Relaxed structures from a DFT study of Cl on O's site in amorphous InGaZnO4 (cooled at 3 K/ps)

They can include metastable forms and reference structures, such as a clean host or a free molecule. Learned potentials proposed many of the starting structures, and made any amorphous part.

A periodic cell (ClGa24In24O95Zn24, charge +1), relaxed in r2SCAN:
168
Lattice="12.8569 0 0 0 12.8569 0 0 0 12.8569" pbc="T T T"
Ga 2.613 6.044 0.131
O 3.855 12.65 0.06
Ga 2.54 1.164 0.234
In 8.083 2.985 0.208
Ga 9.576 7.404 0.153
O 9.797 9.183 0.276
Zn 2.426 11.123 0.296
O 1.152 12.666 0.366
Zn 10.223 0.015 0.546
O 6.473 4.481 0.743
Zn 12.715 6.876 0.732
O 6.655 9.292 0.668
O 10.906 6.347 0.894
O 3.832 7.099 0.918
Zn 4.345 8.97 0.908
Ga 4.716 4.016 1.004
O 7.987 6.864 1.022
In 5.594 0.56 1.057
Zn 0.369 3.594 1.088
O 0.086 8.771 1.09
O 4.191 2.186 1.229
O 1.217 5.453 1.322
Zn 7.543 10.94 1.332
In 11.115 10.168 1.565
O 7.218 1.721 1.663
O 1.537 2.075 1.687
O 9.374 3.985 1.703
O 9.287 11.625 1.76
O 2.852 10.155 1.947
O 11.304 0.754 2.032
Ga 6.826 8.129 2.178
O 6.051 11.784 2.222
In 0.415 0.207 2.338
Zn 10.486 2.445 2.286
In 7.785 5.215 2.416
Ga 10.838 5.289 2.438
O 3.924 4.577 2.555
O 11.922 3.763 2.663
O 5.079 8.789 2.757
In 1.257 9.15 2.791
O 0.06 11.018 2.845
In 4.234 6.75 3.03
In 3.042 2.582 3.095
Ga 1.294 5.738 3.132
O 6.355 6.54 3.159
O 8.1 8.964 3.222
In 4.452 10.905 3.181
Ga 7.429 2.159 3.401
O 2.211 7.295 3.373
Zn 9.601 12.638 3.383
O 12.365 6.189 3.51
O 10.873 9.438 3.514
O 3.433 12.754 3.525
O 9.528 6.037 3.567
O 9.208 1.749 3.744
Zn 9.729 7.986 3.846
O 7.14 3.896 3.92
O 1.664 4.183 4.077
O 0.868 0.869 4.359
O 6.349 1.208 4.52
Ga 7.714 10.008 4.646
Zn 12.683 3.897 4.69
In 11.999 10.609 4.83
O 5.925 10.662 4.84
O 8.419 11.719 4.765
O 11.026 12.508 4.759
Zn 6.187 5.308 4.944
O 0.536 8.812 4.876
O 3.747 2.615 5.039
O 4.307 5.958 5.062
O 3.263 10.286 5.316
In 2.412 12.502 5.273
Ga 12.245 0.821 5.427
Zn 9.573 2.587 5.392
Zn 3.105 4.422 5.42
In 12.453 7.035 5.442
O 11.656 2.57 5.614
Zn 9.474 5.856 5.591
Ga 5.422 2.287 5.697
O 10.488 7.535 5.763
In 6.658 12.39 5.848
O 0.875 11.191 6.003
O 7.569 6.22 6.119
Ga 1.767 9.492 6.131
O 8.103 9.078 6.182
Ga 4.825 9.995 6.24
O 0.065 5.221 6.276
O 5.277 8.26 6.302
Zn 9.671 12.193 6.356
O 5.865 3.896 6.49
O 9.52 4.145 6.48
Ga 4.102 6.778 6.731
O 10.928 10.742 6.809
O 2.55 7.884 6.942
O 9.511 1.311 6.961
Ga 6.933 7.76 6.984
Zn 9.912 9.039 7.019
O 5.872 1.085 7.051
O 2.826 0.349 7.156
O 12.251 0.446 7.287
O 3.095 5.039 7.298
In 7.7 4.565 7.516
O 5.358 11.19 7.488
O 8.034 11.931 7.479
In 11.166 2.454 7.751
O 5.525 6.335 7.944
Zn 1.261 0.98 8.025
Zn 4.644 3.897 8.048
In 1.128 4.821 8.042
Cl 0.118 9.222 7.968
Ga 12.122 11.551 8.146
In 7.871 1.04 8.317
O 0.366 2.756 8.41
In 4.469 0.348 8.504
O 7.291 8.431 8.686
O 7.428 2.977 8.764
Ga 2.184 7.83 8.813
O 10.173 8.339 8.788
O 3.866 2.358 8.949
In 7.027 10.698 8.896
O 8.618 5.707 8.983
O 0.767 6.691 9.067
O 2.801 9.542 9.154
O 0.898 12.201 9.173
Ga 8.713 7.458 9.425
Zn 11.741 7.454 9.491
O 6.348 12.814 9.538
O 10.515 2.968 9.659
Ga 5.194 6.365 9.766
Ga 2.214 11.1 9.829
O 11.331 11.376 9.791
O 3.546 7.175 9.931
O 5.171 4.517 9.981
O 1.631 4.415 10.098
O 8.825 0.582 10.208
O 11.517 5.649 10.204
O 3.692 12.127 10.167
Zn 9.811 4.746 10.257
O 5.687 10.079 10.441
Zn 6.821 3.526 10.466
In 0.365 2.696 10.642
Zn 4.113 8.927 10.563
O 8.373 10.313 10.558
In 3.456 3.424 10.69
Ga 10.208 1.588 10.851
O 11.987 1.125 11.025
Ga 0.324 5.544 10.965
In 10.339 9.982 11.049
Ga 7.205 0.443 11.106
O 11.798 8.508 11.121
O 6.058 7.101 11.2
O 8.76 7.445 11.304
In 12.718 12.103 11.328
O 1.339 10.591 11.443
O 2.183 1.967 11.491
O 8.294 4.419 11.505
Ga 4.838 11.489 11.533
In 7.135 8.947 11.55
O 6.587 2.054 11.761
O 1.215 6.861 11.988
Zn 0.561 8.905 11.97
O 12.765 4.063 12.15
Zn 7.158 5.89 12.229
O 3.879 9.983 12.219
O 6.474 12.134 12.331
O 3.576 4.552 12.471
O 9.658 1.668 12.605
O 11.248 11.379 12.62

A periodic cell (ClGa24In24O95Zn24, charge +1), relaxed in HSE06:
168
Lattice="12.8569 0 0 0 12.8569 0 0 0 12.8569" pbc="T T T"
Ga 2.603 6.035 0.14
Ga 9.578 7.409 0.149
O 3.856 12.674 0.068
In 8.084 2.986 0.201
Ga 2.542 1.18 0.251
O 9.832 9.179 0.28
Zn 2.435 11.151 0.31
O 1.156 12.691 0.39
Zn 10.241 0.029 0.568
O 6.479 4.488 0.727
Zn 12.713 6.879 0.737
O 6.69 9.294 0.655
O 10.905 6.347 0.888
O 3.818 7.099 0.912
Zn 4.308 8.969 0.901
Ga 4.729 4.027 0.98
O 7.993 6.869 1.012
In 5.591 0.562 1.068
Zn 0.357 3.599 1.104
O 0.09 8.772 1.099
O 4.203 2.203 1.243
O 1.21 5.454 1.333
Zn 7.556 10.939 1.347
In 11.123 10.177 1.569
O 7.208 1.732 1.658
O 1.551 2.092 1.704
O 9.357 3.987 1.702
O 9.303 11.631 1.771
O 2.85 10.149 1.945
O 11.327 0.777 2.034
Ga 6.828 8.137 2.164
O 6.048 11.782 2.208
In 0.419 0.208 2.348
Zn 10.478 2.451 2.309
In 7.769 5.224 2.397
Ga 10.816 5.291 2.425
O 3.923 4.615 2.516
O 11.904 3.779 2.673
O 5.081 8.797 2.736
In 1.257 9.161 2.79
O 0.062 11.017 2.842
In 4.232 6.767 3.021
In 3.041 2.688 3.065
Ga 1.283 5.762 3.136
O 6.345 6.552 3.13
O 8.085 8.976 3.225
In 4.47 10.886 3.178
O 2.212 7.31 3.35
Ga 7.431 2.174 3.393
Zn 9.586 12.633 3.405
O 9.512 6.055 3.535
O 12.359 6.186 3.524
O 10.878 9.455 3.509
O 3.465 12.669 3.581
O 9.204 1.753 3.749
Zn 9.726 8.006 3.83
O 7.108 3.908 3.879
O 1.661 4.211 4.079
O 0.87 0.824 4.363
O 6.386 1.217 4.535
Zn 12.675 3.916 4.709
Ga 7.701 10.004 4.658
In 12.006 10.607 4.825
O 8.406 11.712 4.783
O 11.026 12.498 4.768
Zn 6.177 5.307 4.938
O 0.536 8.794 4.875
O 5.92 10.663 4.853
O 3.767 2.637 4.986
O 4.299 5.973 5.054
In 2.412 12.462 5.287
Ga 12.252 0.803 5.427
Zn 9.597 2.56 5.418
Zn 3.11 4.426 5.427
In 12.437 7.032 5.442
O 3.253 10.259 5.364
O 11.681 2.554 5.645
Zn 9.435 5.87 5.551
Ga 5.42 2.283 5.683
O 10.482 7.529 5.735
In 6.65 12.389 5.854
O 0.866 11.168 5.998
O 7.543 6.223 6.123
Ga 1.757 9.467 6.14
O 8.103 9.068 6.177
O 0.071 5.238 6.287
O 5.277 8.263 6.314
Ga 4.824 9.993 6.255
O 9.474 4.16 6.418
Zn 9.666 12.171 6.367
O 5.861 3.887 6.482
Ga 4.101 6.781 6.729
O 10.936 10.73 6.811
O 5.851 1.074 7.035
O 9.532 1.297 6.987
Ga 6.928 7.764 6.985
O 2.555 7.874 6.966
Zn 9.918 9.018 7.011
O 2.835 0.344 7.15
O 12.265 0.42 7.287
O 3.082 5.023 7.298
In 7.708 4.557 7.495
O 5.372 11.177 7.498
O 8.021 11.94 7.485
In 11.212 2.367 7.782
O 5.498 6.335 7.949
Zn 1.275 0.955 8.035
Zn 4.65 3.9 8.05
In 1.126 4.819 8.047
Cl 0.118 9.207 7.958
Ga 12.128 11.523 8.15
In 7.874 1.04 8.318
O 0.381 2.737 8.434
In 4.47 0.356 8.504
O 7.414 2.971 8.733
O 7.296 8.434 8.679
Ga 2.188 7.815 8.829
O 10.171 8.283 8.759
In 7.027 10.704 8.901
O 3.879 2.357 8.962
O 8.586 5.695 8.985
O 0.772 6.679 9.069
O 2.766 9.533 9.188
O 0.896 12.181 9.178
Ga 8.704 7.447 9.421
Zn 11.741 7.446 9.504
O 6.347 12.826 9.529
O 10.502 2.945 9.636
Ga 5.188 6.364 9.768
O 11.333 11.367 9.793
O 3.554 7.185 9.944
Ga 2.212 11.101 9.854
O 5.168 4.52 9.988
O 1.626 4.406 10.095
O 8.817 0.593 10.208
Zn 9.814 4.735 10.23
O 11.519 5.645 10.225
O 3.698 12.122 10.159
Zn 6.837 3.535 10.444
O 5.7 10.087 10.446
O 8.383 10.292 10.547
Zn 4.119 8.946 10.554
In 0.39 2.679 10.66
In 3.456 3.432 10.683
Ga 10.206 1.589 10.851
O 11.99 1.121 11.003
Ga 0.324 5.525 10.972
Ga 7.192 0.467 11.096
O 11.803 8.541 11.103
In 10.338 9.992 11.064
O 6.08 7.103 11.18
O 8.768 7.455 11.301
In 12.703 12.101 11.324
O 2.2 1.979 11.504
O 8.304 4.411 11.5
In 7.137 8.945 11.541
O 1.331 10.617 11.468
Ga 4.841 11.5 11.532
O 6.6 2.076 11.748
O 1.202 6.843 11.996
Zn 0.55 8.918 11.982
O 12.78 4.041 12.149
Zn 7.181 5.894 12.214
O 3.885 10.004 12.215
O 6.456 12.167 12.318
O 3.572 4.554 12.463
O 9.656 1.669 12.599
O 11.25 11.386 12.624

A periodic cell (ClGa24In24O95Zn24, charge -1), relaxed in r2SCAN:
168
Lattice="12.8569 0 0 0 12.8569 0 0 0 12.8569" pbc="T T T"
Ga 2.579 6.086 0.135
Ga 2.524 1.215 0.159
In 8.147 2.941 0.243
Ga 9.591 7.425 0.182
O 9.837 9.201 0.349
O 1.187 12.689 0.339
Zn 2.482 11.181 0.369
Zn 10.342 0.073 0.647
Zn 12.706 6.935 0.738
O 6.715 9.306 0.719
O 6.496 4.459 0.752
In 5.609 0.605 0.936
Ga 4.722 4.042 0.941
O 3.84 7.086 0.933
Zn 4.362 8.955 0.948
Zn 0.294 3.699 1.014
O 10.912 6.379 0.956
O 8.009 6.839 1.023
O 4.202 2.217 1.052
O 0.14 8.813 1.114
O 1.185 5.523 1.33
Zn 7.539 11.016 1.306
O 1.477 2.266 1.447
In 11.16 10.22 1.628
O 7.232 1.69 1.673
O 9.418 3.954 1.711
O 9.296 11.674 1.789
O 11.462 0.852 2.043
O 2.934 10.236 2.07
Ga 6.897 8.093 2.195
O 6.021 11.854 2.22
In 0.61 0.323 2.408
Zn 10.56 2.478 2.398
In 7.853 5.185 2.427
O 3.991 4.535 2.551
Ga 10.928 5.385 2.552
O 11.965 3.849 2.728
O 5.125 8.718 2.746
In 1.298 9.194 2.815
O 0.066 11.087 2.789
In 2.987 2.597 2.924
O 2.716 0.451 3.003
Ga 1.285 5.767 3.144
In 4.271 6.683 3.056
O 6.401 6.495 3.172
O 8.209 8.877 3.222
In 4.625 10.81 3.27
Ga 7.427 2.106 3.411
O 2.265 7.295 3.386
O 12.41 6.373 3.503
Zn 9.51 12.618 3.451
O 10.92 9.493 3.597
O 9.562 6.024 3.653
O 9.218 1.737 3.764
O 7.232 3.858 3.928
Zn 9.86 7.974 3.934
O 1.701 4.19 4.03
O 6.359 1.135 4.509
O 0.701 1.263 4.512
Ga 7.801 9.925 4.645
Zn 12.799 3.697 4.718
In 12.12 10.71 4.817
O 8.297 11.694 4.755
O 10.966 12.506 4.79
Zn 6.248 5.242 4.945
O 0.695 8.935 4.903
O 5.995 10.18 4.949
O 3.726 2.423 4.954
In 2.529 0.233 5.142
O 4.364 5.857 5.091
O 4.189 11.817 5.053
Zn 9.441 2.618 5.43
Zn 3.155 4.278 5.369
Ga 12.106 0.867 5.513
In 12.691 7.103 5.502
O 1.128 11.431 5.632
Ga 5.415 2.192 5.671
O 11.504 2.63 5.661
Zn 9.544 5.867 5.715
O 10.669 7.478 5.819
In 6.335 12.173 5.788
Ga 2.011 9.829 6.042
O 8.317 8.993 6.141
O 0.112 5.2 6.228
O 7.568 6.238 6.16
Ga 4.494 9.916 6.301
O 5.916 3.789 6.413
Zn 9.553 12.143 6.355
O 9.454 4.146 6.598
O 5.21 8.167 6.601
Ga 4.155 6.564 6.827
O 10.966 10.787 6.831
Ga 7.01 7.877 6.886
O 5.805 0.986 7.037
O 9.427 1.3 6.964
Zn 10.094 9.016 7.009
O 2.512 7.334 7.098
O 2.752 0.588 7.2
O 3.119 4.662 7.257
O 12.15 0.454 7.355
O 7.908 11.863 7.422
O 5.26 11.06 7.535
In 7.602 4.622 7.608
In 11.02 2.58 7.761
Cl 0.287 9.294 7.795
Zn 1.127 0.99 8.032
In 1.177 4.827 7.986
Zn 4.746 3.806 8.06
O 5.458 5.879 8.093
In 7.74 0.99 8.237
Ga 12.036 11.583 8.236
O 0.259 2.809 8.4
In 4.398 0.314 8.509
O 7.289 8.398 8.653
O 7.344 2.947 8.764
O 10.194 8.368 8.798
Ga 2.234 7.696 8.866
In 6.946 10.647 8.878
O 8.615 5.725 9.038
O 4.143 2.337 9.111
O 0.876 12.134 9.137
O 0.707 6.688 9.154
O 2.772 9.408 9.28
Ga 8.727 7.485 9.431
Zn 11.737 7.51 9.524
O 6.306 12.742 9.565
O 10.47 2.987 9.708
Ga 2.169 11.016 9.819
Ga 5.203 6.243 9.903
O 11.315 11.384 9.885
O 8.819 0.548 10.107
O 1.645 4.432 10.056
O 3.568 7.071 10.063
O 3.656 12.034 10.127
O 11.452 5.717 10.249
Zn 9.801 4.768 10.327
O 5.249 4.482 10.412
Zn 6.828 3.375 10.528
O 5.664 10.018 10.478
In 0.318 2.742 10.603
O 8.359 10.319 10.56
In 3.439 3.436 10.715
Zn 4.106 8.849 10.656
Ga 10.195 1.526 10.805
Ga 0.323 5.607 10.892
O 11.99 1.118 10.963
Ga 7.268 0.324 11.089
In 10.32 10.008 11.135
O 6.117 7.112 11.239
O 11.801 8.555 11.157
O 8.817 7.511 11.317
O 2.14 1.932 11.368
In 12.758 12.135 11.406
O 8.301 4.37 11.537
O 1.354 10.604 11.478
Ga 4.823 11.46 11.51
In 7.152 8.958 11.592
O 6.665 1.909 11.832
O 1.2 6.904 11.985
Zn 0.586 8.927 11.978
O 12.729 4.141 12.074
Zn 7.157 5.832 12.239
O 3.874 9.972 12.285
O 6.514 12.037 12.337
O 3.453 4.55 12.523
O 9.651 1.587 12.556
O 11.265 11.4 12.667
O 3.882 12.677 12.809

A periodic cell (ClGa24In24O95Zn24, charge -1), relaxed in HSE06:
168
Lattice="12.8569 0 0 0 12.8569 0 0 0 12.8569" pbc="T T T"
Ga 2.574 6.07 0.138
Ga 2.526 1.226 0.175
In 8.138 2.939 0.241
Ga 9.593 7.426 0.181
O 1.186 12.706 0.348
O 9.879 9.191 0.352
Zn 2.49 11.203 0.376
Zn 10.347 0.085 0.671
O 6.487 4.462 0.748
Zn 12.713 6.935 0.746
O 6.755 9.306 0.704
In 5.602 0.605 0.942
Ga 4.718 4.039 0.946
O 3.827 7.081 0.929
Zn 4.325 8.951 0.945
Zn 0.289 3.697 1.03
O 10.915 6.381 0.956
O 8.016 6.84 1.019
O 4.205 2.216 1.071
O 0.156 8.811 1.12
O 1.184 5.518 1.335
Zn 7.54 11.022 1.308
O 1.488 2.275 1.458
In 11.169 10.227 1.632
O 7.215 1.696 1.672
O 9.39 3.948 1.707
O 9.301 11.679 1.803
O 11.481 0.876 2.042
O 2.935 10.237 2.078
Ga 6.901 8.101 2.183
O 6.007 11.852 2.206
In 0.613 0.327 2.413
Zn 10.547 2.485 2.413
In 7.841 5.188 2.415
O 3.968 4.545 2.54
Ga 10.923 5.397 2.549
O 11.942 3.86 2.74
O 5.13 8.725 2.723
In 1.304 9.196 2.814
O 0.072 11.087 2.784
In 2.986 2.599 2.935
O 2.706 0.465 3.009
In 4.275 6.686 3.044
Ga 1.299 5.766 3.145
O 6.394 6.503 3.146
O 8.197 8.886 3.23
In 4.635 10.803 3.266
Ga 7.423 2.116 3.408
O 2.274 7.296 3.365
O 12.421 6.359 3.511
Zn 9.492 12.612 3.476
O 9.554 6.034 3.63
O 10.935 9.501 3.591
O 9.21 1.74 3.772
O 7.198 3.867 3.897
Zn 9.853 7.992 3.925
O 1.69 4.194 4.041
O 6.385 1.142 4.529
O 0.702 1.212 4.515
Zn 12.773 3.753 4.744
Ga 7.79 9.921 4.657
In 12.132 10.711 4.807
O 8.288 11.686 4.779
O 10.968 12.493 4.798
O 3.746 2.439 4.94
Zn 6.244 5.242 4.948
O 0.7 8.919 4.891
O 5.991 10.191 4.942
O 4.192 11.814 5.033
In 2.523 0.2 5.135
O 4.364 5.87 5.085
Zn 3.164 4.285 5.366
Ga 12.108 0.855 5.511
Zn 9.461 2.594 5.456
In 12.672 7.109 5.491
O 1.127 11.405 5.628
Ga 5.42 2.192 5.674
O 11.526 2.619 5.695
Zn 9.519 5.872 5.687
O 10.662 7.478 5.793
In 6.33 12.173 5.799
Ga 2.011 9.805 6.042
O 8.314 8.986 6.14
O 0.113 5.228 6.245
O 7.554 6.239 6.168
Ga 4.502 9.918 6.298
O 5.915 3.787 6.42
Zn 9.552 12.123 6.372
O 9.427 4.154 6.557
O 5.223 8.177 6.587
Ga 4.161 6.586 6.815
O 10.976 10.781 6.841
Ga 7.011 7.876 6.895
O 5.805 0.982 7.037
O 9.442 1.284 6.989
Zn 10.097 9.005 7.005
O 2.532 7.359 7.103
O 2.764 0.572 7.183
O 3.095 4.665 7.253
O 12.155 0.443 7.357
O 7.903 11.867 7.439
O 5.276 11.055 7.525
In 7.619 4.606 7.593
In 11.064 2.487 7.79
Cl 0.287 9.279 7.775
Zn 1.146 0.969 8.031
In 1.172 4.818 7.993
Zn 4.732 3.828 8.061
O 5.438 5.903 8.084
In 7.742 0.988 8.243
Ga 12.041 11.568 8.246
O 0.275 2.788 8.425
In 4.399 0.332 8.508
O 7.298 8.406 8.652
O 7.346 2.941 8.751
O 10.194 8.313 8.772
Ga 2.234 7.691 8.867
In 6.947 10.653 8.884
O 8.589 5.716 9.041
O 4.117 2.341 9.101
O 0.716 6.67 9.148
O 0.875 12.122 9.132
O 2.732 9.408 9.302
Ga 8.722 7.475 9.432
Zn 11.74 7.498 9.536
O 6.302 12.752 9.56
O 10.461 2.964 9.691
Ga 2.165 11.025 9.836
Ga 5.198 6.249 9.893
O 11.322 11.382 9.897
O 8.811 0.556 10.116
O 1.641 4.422 10.057
O 3.576 7.09 10.06
O 3.665 12.03 10.114
Zn 9.801 4.754 10.302
O 11.456 5.714 10.274
O 5.233 4.48 10.367
Zn 6.832 3.394 10.514
O 5.675 10.026 10.48
In 0.339 2.724 10.621
Zn 4.103 8.873 10.638
O 8.369 10.296 10.558
In 3.437 3.439 10.707
Ga 10.191 1.525 10.816
Ga 0.324 5.589 10.898
O 11.99 1.115 10.96
Ga 7.252 0.35 11.083
O 11.811 8.587 11.134
In 10.323 10.018 11.149
O 6.134 7.104 11.218
O 8.824 7.515 11.318
O 2.157 1.942 11.383
In 12.746 12.136 11.423
O 8.302 4.362 11.537
O 1.348 10.627 11.493
Ga 4.824 11.47 11.508
In 7.152 8.95 11.58
O 6.665 1.93 11.824
O 1.193 6.886 11.99
Zn 0.581 8.935 11.984
O 12.744 4.117 12.075
Zn 7.168 5.832 12.238
O 3.881 9.986 12.282
O 6.5 12.064 12.326
O 3.47 4.552 12.511
O 9.643 1.586 12.559
O 11.262 11.407 12.678
O 3.881 12.693 12.809
